Relaxed structures: P63/mmc Ti(0001) on Pm-3m MgPd(111)

7 cells of Ti(0001) on 3 of MgPd(111), with [1-540] along [1-21]; the film is strained by −0.7% and −0.7% in the plane and +0.5% along its normal. The learned potential PET-MAD placed the film on the substrate, for up to three pairs of terminations. DFT then relaxed up to 6 Å on each side of the interface, with the rest of the substrate held and the rest of the film rigid, and the same atoms of each slab alone.

The interface (Mg21Pd21Ti35), relaxed in r2SCAN+rVV10:
77
Lattice="0 7.6968 0 -6.6656 -3.8484 0 0 0 35.84" pbc="T T F"
Mg -6.662 -1.28 6.537
Mg -2.218 -1.28 6.537
Mg -4.44 2.569 6.537
Pd -4.441 -2.563 7.571
Pd -6.663 1.285 7.571
Pd -2.219 1.285 7.571
Mg -6.662 -3.846 8.311
Mg -4.44 0.002 8.311
Mg -2.218 3.85 8.311
Pd -6.663 -1.282 9.262
Pd -4.441 2.566 9.262
Pd -2.219 6.415 9.262
Mg -6.664 1.282 10.191
Mg -2.22 1.282 10.191
Mg -4.442 5.131 10.191
Pd -6.665 -3.848 11.064
Pd -4.443 0 11.064
Pd -2.221 3.848 11.064
Mg -2.222 -1.283 11.96
Mg -4.444 2.566 11.96
Mg 0 2.566 11.96
Pd -4.444 -2.566 12.867
Pd -2.222 1.283 12.867
Pd 0 5.131 12.867
Mg -4.445 -0.001 13.801
Mg -2.223 3.85 13.751
Mg 0 7.694 13.803
Pd -4.422 2.56 14.704
Pd -0.011 2.581 14.699
Pd -2.237 6.396 14.703
Mg -4.485 -2.561 15.544
Mg -2.206 1.243 15.547
Mg -6.645 1.313 15.543
Pd -2.226 3.846 16.383
Pd 0 7.695 16.507
Pd -4.445 0 16.567
Mg -4.22 2.524 17.471
Mg -0.082 2.777 17.462
Mg -2.369 6.234 17.466
Pd -4.755 -2.637 18.2
Pd -2.009 1.048 18.206
Pd -6.578 1.574 18.197
Ti -4.453 0.002 19.721
Ti -6.44 -2.213 20.197
Ti -1.553 -0.613 20.202
Ti -5.383 2.819 20.195
Ti -2.656 2.238 20.268
Ti -0.637 4.292 20.265
Ti -3.426 5.008 20.27
Ti -4.814 -1.57 22.348
Ti -2.924 0.479 22.348
Ti -5.644 1.089 22.344
Ti -0.017 -0.002 22.472
Ti -1.01 2.699 22.481
Ti -3.851 3.355 22.483
Ti -1.861 5.484 22.483
Ti -6.365 -2.203 24.767
Ti -1.604 -0.554 24.767
Ti -4.461 -0.004 24.767
Ti -2.556 2.195 24.767
Ti -5.413 2.745 24.767
Ti -0.652 4.394 24.767
Ti -3.508 4.944 24.767
Ti -4.779 -1.653 27.136
Ti -0.018 -0.004 27.136
Ti -2.874 0.546 27.136
Ti -5.731 1.095 27.136
Ti -0.97 2.745 27.136
Ti -3.827 3.294 27.136
Ti -1.922 5.494 27.136
Ti -6.376 -2.203 29.316
Ti -1.615 -0.554 29.316
Ti -4.471 -0.004 29.316
Ti -2.567 2.195 29.316
Ti -5.424 2.745 29.316
Ti -0.662 4.394 29.316
Ti -3.519 4.944 29.316

The strained slab of P63/mmc Ti(0001) alone (Ti35), relaxed in r2SCAN+rVV10:
35
Lattice="0 7.6968 0 -6.6656 -3.8484 0 0 0 22.4" pbc="T T F"
Ti -6.369 -2.206 6.659
Ti -1.607 -0.556 6.662
Ti -4.464 -0.006 6.662
Ti -2.558 2.193 6.661
Ti -5.413 2.741 6.663
Ti -0.652 4.391 6.665
Ti -3.511 4.941 6.661
Ti -4.781 -1.655 8.823
Ti -0.019 -0.005 8.824
Ti -2.876 0.544 8.825
Ti -5.732 1.094 8.828
Ti -0.971 2.741 8.826
Ti -3.826 3.293 8.826
Ti -1.924 5.492 8.825
Ti -6.364 -2.208 11.201
Ti -1.603 -0.559 11.201
Ti -4.459 -0.009 11.201
Ti -2.555 2.19 11.201
Ti -5.412 2.74 11.201
Ti -0.65 4.389 11.201
Ti -3.507 4.939 11.201
Ti -4.778 -1.659 13.57
Ti -0.017 -0.009 13.57
Ti -2.873 0.54 13.57
Ti -5.73 1.09 13.57
Ti -0.969 2.74 13.57
Ti -3.826 3.289 13.57
Ti -1.921 5.488 13.57
Ti -6.375 -2.209 15.75
Ti -1.614 -0.559 15.75
Ti -4.47 -0.01 15.75
Ti -2.566 2.19 15.75
Ti -5.423 2.739 15.75
Ti -0.661 4.389 15.75
Ti -3.518 4.939 15.75

The interface (Mg21Pd21Ti35), relaxed in r2SCAN+rVV10:
77
Lattice="0 7.6968 0 -6.6656 -3.8484 0 0 0 35.84" pbc="T T F"
Pd -4.441 -2.562 6.564
Pd -6.663 1.286 6.564
Pd -2.219 1.286 6.564
Mg -6.662 -3.846 7.187
Mg -4.441 0.002 7.187
Mg -2.219 3.851 7.187
Pd -6.662 -1.281 8.081
Pd -2.219 -1.281 8.081
Pd -4.441 2.568 8.081
Mg -4.443 -2.566 9.068
Mg -6.665 1.283 9.068
Mg -2.221 1.283 9.068
Pd -6.665 -3.848 9.956
Pd -4.443 0 9.956
Pd -2.221 3.849 9.956
Mg -2.222 -1.283 10.819
Mg -4.443 2.565 10.819
Mg 0 2.565 10.819
Pd -4.444 -2.566 11.734
Pd -2.222 1.283 11.734
Pd 0 5.131 11.734
Mg -4.444 0 12.641
Mg 0 0 12.641
Mg -2.222 3.848 12.641
Pd -0.001 2.566 13.428
Pd -2.225 -1.281 13.581
Pd -4.447 2.566 13.584
Mg -6.657 1.289 14.542
Mg -2.233 1.286 14.54
Mg -4.439 5.116 14.542
Pd -4.403 0.001 15.296
Pd -2.24 3.877 15.296
Pd -0.018 7.659 15.296
Mg -6.665 -1.286 15.94
Mg -2.225 -1.285 16.454
Mg -4.445 2.563 16.452
Mg -6.603 -3.341 17.845
Mg -4.922 -0.205 17.847
Mg -1.812 3.528 17.846
Pd -2.596 0.999 17.942
Pd -4.019 4.942 17.94
Pd -0.059 5.584 17.93
Ti -4.453 2.554 19.799
Ti -5.376 -2.281 20.238
Ti -3.408 -0.167 20.205
Ti -6.463 0.329 20.237
Ti -1.517 1.93 20.24
Ti -2.617 4.817 20.203
Ti -0.664 6.862 20.199
Ti -4.754 0.978 22.311
Ti -2.936 3.086 22.315
Ti -5.67 3.607 22.308
Ti -3.824 -1.788 22.465
Ti -1.862 0.333 22.464
Ti -0.01 2.559 22.487
Ti -1.006 5.275 22.465
Ti -5.404 -2.393 24.753
Ti -3.499 -0.194 24.753
Ti -6.356 0.356 24.753
Ti -1.595 2.005 24.753
Ti -4.452 2.555 24.753
Ti -2.547 4.754 24.753
Ti -0.643 6.953 24.753
Ti -3.818 -1.843 27.122
Ti -1.913 0.356 27.122
Ti -4.77 0.905 27.122
Ti -0.009 2.555 27.122
Ti -2.866 3.104 27.122
Ti -5.722 3.654 27.122
Ti -0.961 5.304 27.122
Ti -5.415 -2.393 29.302
Ti -3.51 -0.194 29.302
Ti -6.367 0.356 29.302
Ti -1.606 2.005 29.302
Ti -4.463 2.555 29.302
Ti -2.558 4.754 29.302
Ti -0.654 6.953 29.302
